Relaxed point defects in BiNbO4 (Pnna)

Each is one defect in a periodic cell, named by the atoms that it adds and removes. Nearby atoms may have rearranged, and its site needn't be the most stable one. Unless it was free, the lattice is the bulk crystal's, which may come from another functional.

Bi in place of one O atom (Bi17Nb16O63, charge -4, atomic moments summing to 0.8 μB), loosely relaxed in r2SCAN:
96
Lattice="11.42 0 0 5.71 0 -10.031 0 11.7281 0" pbc="T T T"
O 9.451 2.272 -10.012
O 7.665 9.387 -9.987
O 16.327 9.431 -10.017
O 15.145 2.3 -9.907
O 10.584 9.454 -9.891
O 8.249 4.767 -9.757
O 11.939 7.024 -9.65
O 13.829 4.713 -9.64
O 6.195 6.978 -9.627
Bi 10.376 0.065 -9.101
Nb 7.596 3.182 -8.85
Bi 15.747 5.817 -8.92
Bi 10.108 5.911 -8.936
Nb 13.397 2.957 -8.796
Nb 12.363 8.792 -8.762
Nb 6.497 8.695 -8.671
Bi 15.692 11.644 -8.629
Bi 7.538 0.334 -8.17
O 13.665 1.167 -7.964
O 11.92 10.483 -7.863
O 12.054 3.678 -7.69
O 6.3 3.823 -7.671
O 13.699 8.138 -7.598
O 9.159 3.513 -7.511
O 10.807 7.931 -7.484
O 7.824 8.016 -7.484
O 5.449 9.935 -7.522
O 14.879 3.692 -7.404
O 5.073 7.566 -7.387
O 10.903 1.172 -7.178
O 5.085 1.316 -7.225
O 9.174 10.354 -7.189
O 14.633 10.668 -6.983
Bi 12.771 0.026 -6.365
Nb 3.932 8.863 -6.39
Nb 10.551 2.935 -6.346
Nb 4.799 2.957 -6.289
Nb 9.528 8.795 -6.334
Bi 12.931 5.949 -6.185
Bi 7.125 5.987 -6.12
O 10.973 4.77 -5.587
O 3.35 7.056 -5.459
O 5.263 4.719 -5.402
O 9.009 7.037 -5.381
Bi 7.095 11.723 -5.347
O 12.303 2.318 -5.211
O 6.621 2.33 -5.121
O 13.565 9.419 -5.065
O 7.71 9.392 -4.98
O 10.666 9.511 -4.965
O 3.729 2.209 -4.92
O 9.512 2.362 -4.869
O 4.86 9.375 -4.844
O 13.831 4.728 -4.66
O 8.169 4.741 -4.64
O 11.94 7.021 -4.632
O 6.19 6.984 -4.479
Bi 10.069 5.852 -3.966
Bi 9.835 0.069 -3.856
Bi 4.263 5.899 -3.917
Nb 13.392 2.957 -3.808
Nb 12.332 8.85 -3.802
Nb 7.727 3.05 -3.731
Bi 4.316 11.718 -3.67
Nb 6.541 8.776 -3.634
O 2.333 1.207 -2.952
O 11.97 10.523 -2.925
O 8.149 1.333 -2.829
O 6.149 10.523 -2.749
O 12.109 3.665 -2.646
O 6.419 3.786 -2.604
O 3.565 3.68 -2.528
O 10.658 8.046 -2.548
O 2.078 8.094 -2.455
O 9.258 3.799 -2.415
O 7.764 8.04 -2.395
O 4.901 8.08 -2.421
O 5.296 1.258 -2.221
O 9.052 10.533 -2.223
O 10.894 1.219 -2.092
O 3.353 10.642 -1.931
Bi 1.326 0.074 -1.416
Bi 7.151 0.075 -1.256
Nb 10.526 2.942 -1.278
Nb 4.84 2.998 -1.321
Nb 9.458 8.822 -1.334
Bi 7.231 5.881 -1.172
Bi 1.471 5.962 -1.197
Nb 3.668 8.853 -1.2
O 11.069 4.718 -0.465
O 5.29 4.764 -0.494
O 9.067 7.042 -0.397
O 3.318 7.054 -0.351
O 0.881 2.317 -0.181
O 6.601 2.329 -0.188
O 7.755 9.557 -0.058

Bi in place of one Nb atom (Bi17Nb15O64, charge -2), loosely relaxed in r2SCAN:
96
Lattice="11.42 0 0 5.71 0 -10.031 0 11.7281 0" pbc="T T T"
O 12.179 2.204 -10.026
O 7.777 9.524 -10.023
O 10.653 9.539 -9.986
O 16.349 9.549 -10.013
O 8.19 4.845 -9.753
O 6.14 7.047 -9.674
O 11.896 7.057 -9.681
O 13.834 4.707 -9.593
Bi 9.955 5.875 -8.955
Bi 15.767 5.792 -8.893
Bi 7.563 2.925 -8.78
Nb 13.38 2.931 -8.776
Nb 6.572 8.795 -8.779
Nb 12.311 8.794 -8.776
Bi 15.773 0.083 -8.671
Bi 9.96 11.725 -8.59
O 13.842 1.164 -7.948
O 11.906 10.54 -7.883
O 6.152 10.556 -7.903
O 8.211 1.043 -7.758
O 4.928 8.056 -7.556
O 10.65 8.068 -7.579
O 12.188 3.646 -7.512
O 14.97 3.62 -7.467
O 9.4 3.741 -7.49
O 7.778 8.056 -7.549
O 13.508 8.071 -7.523
O 6.217 4.049 -7.365
O 5.331 1.27 -7.156
O 11.011 1.151 -7.095
O 9.009 10.486 -7.075
O 14.786 10.585 -7.134
Bi 12.902 11.721 -6.408
Nb 10.55 2.927 -6.278
Nb 4.865 3.02 -6.254
Nb 9.437 8.711 -6.292
Nb 3.743 8.806 -6.287
Bi 7.138 11.668 -6.348
Bi 7.013 5.842 -6.079
Bi 12.857 5.853 -6.128
O 11.007 4.674 -5.369
O 3.319 7.034 -5.423
O 9.034 6.97 -5.443
O 5.196 4.715 -5.185
O 6.552 2.273 -5.077
O 12.264 2.266 -5.061
O 13.482 9.485 -5.109
O 9.383 2.206 -4.99
O 7.767 9.408 -5.034
O 10.618 9.412 -5.025
O 4.94 9.471 -5.014
O 3.693 2.251 -4.914
O 8.109 4.695 -4.615
O 13.795 4.742 -4.558
O 11.884 7.008 -4.603
O 6.123 7.005 -4.447
Bi 9.976 5.813 -3.899
Nb 13.435 2.932 -3.77
Bi 4.198 5.933 -3.778
Nb 12.29 8.8 -3.81
Nb 7.721 2.929 -3.747
Nb 6.581 8.787 -3.715
Bi 9.909 11.667 -3.749
Bi 4.275 0.056 -3.628
O 11.839 10.594 -3.094
O 8.096 1.131 -2.945
O 2.408 1.17 -2.9
O 6.184 10.59 -2.936
O 9.407 3.625 -2.593
O 3.675 3.674 -2.517
O 10.649 8.131 -2.522
O 2.062 8.175 -2.505
O 4.91 8.191 -2.51
O 6.558 3.6 -2.446
O 12.277 3.572 -2.414
O 7.778 8.094 -2.432
O 10.909 1.151 -2.34
O 5.302 1.189 -2.15
O 3.324 10.615 -2.099
O 9.025 10.554 -2.112
Bi 1.306 0.015 -1.449
Bi 7.144 0.005 -1.394
Nb 10.576 2.842 -1.267
Nb 4.841 2.937 -1.241
Bi 1.435 5.913 -1.172
Nb 9.454 8.79 -1.239
Nb 3.73 8.884 -1.23
Bi 7.186 5.865 -1.113
O 3.315 7.096 -0.471
O 11.048 4.584 -0.35
O 5.3 4.7 -0.401
O 9.079 6.999 -0.406
O 0.477 1.774 -0.13
O 3.674 2.105 -0.054
O 9.254 2.249 -0.052
O 7.794 9.504 -0.016

Bi in place of one Nb atom (Bi17Nb15O64, charge -1, atomic moments summing to 0.9 μB), loosely relaxed in r2SCAN:
96
Lattice="11.42 0 0 5.71 0 -10.031 0 11.7281 0" pbc="T T T"
O 10.633 9.524 -9.989
O 16.334 9.538 -10.007
O 8.154 4.822 -9.71
O 6.14 7.042 -9.662
O 11.885 7.045 -9.666
O 13.83 4.705 -9.6
Bi 15.747 5.815 -8.896
Bi 9.977 5.887 -8.941
Bi 7.632 2.927 -8.779
Nb 13.383 2.93 -8.777
Nb 6.567 8.795 -8.779
Nb 12.303 8.793 -8.777
Bi 15.756 0.061 -8.664
Bi 9.984 11.713 -8.608
O 13.84 1.165 -7.941
O 6.152 10.559 -7.912
O 11.897 10.552 -7.9
O 8.171 1.061 -7.813
O 4.914 8.068 -7.563
O 10.631 8.083 -7.576
O 12.193 3.64 -7.505
O 14.997 3.625 -7.488
O 9.382 3.718 -7.505
O 7.769 8.083 -7.529
O 13.492 8.079 -7.516
O 6.314 3.938 -7.405
O 5.308 1.235 -7.139
O 10.998 1.156 -7.1
O 9.013 10.527 -7.081
O 14.768 10.582 -7.135
Bi 7.125 11.672 -6.357
Bi 12.892 11.719 -6.406
Nb 10.558 2.924 -6.269
Nb 4.847 2.983 -6.259
Nb 9.433 8.743 -6.282
Nb 3.736 8.806 -6.283
Bi 7.061 5.84 -6.11
Bi 12.856 5.856 -6.127
O 10.994 4.682 -5.385
O 3.316 7.032 -5.426
O 9.033 6.988 -5.445
O 5.213 4.713 -5.284
O 6.538 2.254 -5.061
O 13.479 9.489 -5.093
O 9.379 2.218 -4.989
O 12.245 2.259 -5.048
O 7.767 9.438 -5.038
O 10.618 9.446 -5.012
O 4.935 9.479 -5.015
O 3.684 2.241 -4.935
O 8.109 4.698 -4.612
O 13.805 4.73 -4.569
O 11.878 7.017 -4.606
O 6.141 7.008 -4.508
Bi 9.98 5.835 -3.901
Nb 7.713 2.927 -3.758
Nb 13.425 2.933 -3.76
Bi 4.235 5.917 -3.824
Nb 12.29 8.803 -3.794
Nb 6.581 8.785 -3.73
Bi 9.95 11.683 -3.7
Bi 4.278 0.036 -3.626
O 11.86 10.589 -3.029
O 8.109 1.143 -2.933
O 2.41 1.168 -2.901
O 6.179 10.581 -2.934
O 9.401 3.636 -2.575
O 6.544 3.604 -2.454
O 3.674 3.661 -2.524
O 2.065 8.142 -2.505
O 7.776 8.089 -2.45
O 10.645 8.123 -2.522
O 4.91 8.16 -2.523
O 12.266 3.592 -2.427
O 10.926 1.15 -2.231
O 5.289 1.18 -2.134
O 3.322 10.596 -2.098
O 9.021 10.553 -2.112
Bi 1.356 0.017 -1.415
Bi 7.144 0.002 -1.396
Nb 4.849 2.94 -1.252
Nb 10.559 2.881 -1.261
Bi 1.416 5.91 -1.167
Nb 9.447 8.79 -1.243
Nb 3.724 8.852 -1.241
Bi 7.177 5.864 -1.116
O 3.313 7.057 -0.461
O 11.027 4.619 -0.362
O 5.288 4.695 -0.398
O 9.061 7.002 -0.406
O 0.58 1.888 -0.083
O 3.656 2.133 -0.037
O 6.474 2.207 0.001
O 9.282 2.246 -0.029
O 2.055 9.499 -0.014
O 7.778 9.495 -0.026
